Relaxed point defects in TiGe2 (Cmcm)

Each is one defect in a periodic cell, named by the atoms that it adds and removes. Nearby atoms may have rearranged, and its site needn't be the most stable one. Unless it was free, the lattice is the bulk crystal's, which may come from another functional.

One Ge vacancy (Ge35Ti18), relaxed in r2SCAN:
53
Lattice="-5.485 7.1781 -3.674 5.485 7.1781 -3.674 -1.8283 -7.1781 -7.348" pbc="T T T"
Ge -3.664 3.591 -12.006
Ge -0.002 3.59 -11.941
Ti -1.832 5.652 -11.939
Ge -5.504 -0.882 -10.095
Ge 1.829 -0.891 -10.107
Ge -1.814 -0.841 -10.073
Ti -3.654 1.506 -10.117
Ti -0.009 1.512 -10.115
Ge -1.85 3.578 -10.132
Ge -3.672 6.317 -10.115
Ge 0.012 6.319 -10.116
Ti -1.829 8.696 -10.103
Ge -5.391 3.592 -10.044
Ge 1.752 3.596 -10.021
Ti -3.653 -1.516 -8.265
Ti -0.003 -1.515 -8.267
Ge -5.491 0.907 -8.279
Ge 1.833 0.9 -8.282
Ge 3.666 3.602 -8.274
Ti -1.828 5.7 -8.343
Ti 1.835 5.674 -8.26
Ti -0.008 12.853 -8.278
Ge -1.819 -3.583 -8.2
Ge -1.83 0.987 -8.226
Ge -0.01 8.029 -8.229
Ge -3.504 3.586 -8.114
Ge -0.16 3.591 -8.123
Ge 0.077 10.768 -6.517
Ti -1.824 -5.65 -6.429
Ge -1.827 -0.862 -6.426
Ti -3.723 1.475 -6.425
Ti 0.065 1.479 -6.427
Ge -5.48 3.593 -6.42
Ge 1.823 3.596 -6.433
Ge -3.585 6.183 -6.428
Ge -0.071 6.176 -6.431
Ge 3.655 6.341 -6.448
Ti -1.832 8.715 -6.436
Ti 1.842 8.704 -6.422
Ge -3.493 3.588 -4.732
Ge -0.152 3.592 -4.737
Ti -0.006 -1.506 -4.586
Ge 1.835 0.852 -4.557
Ge -1.825 0.973 -4.632
Ge 3.645 3.601 -4.585
Ti 1.83 5.679 -4.6
Ge -3.654 8.032 -4.617
Ge -0.003 8.026 -4.628
Ge 3.657 8.066 -4.581
Ti -1.824 5.715 -4.515
Ge 1.731 3.599 -2.82
Ti -0.009 1.524 -2.743
Ge -1.806 3.588 -2.728
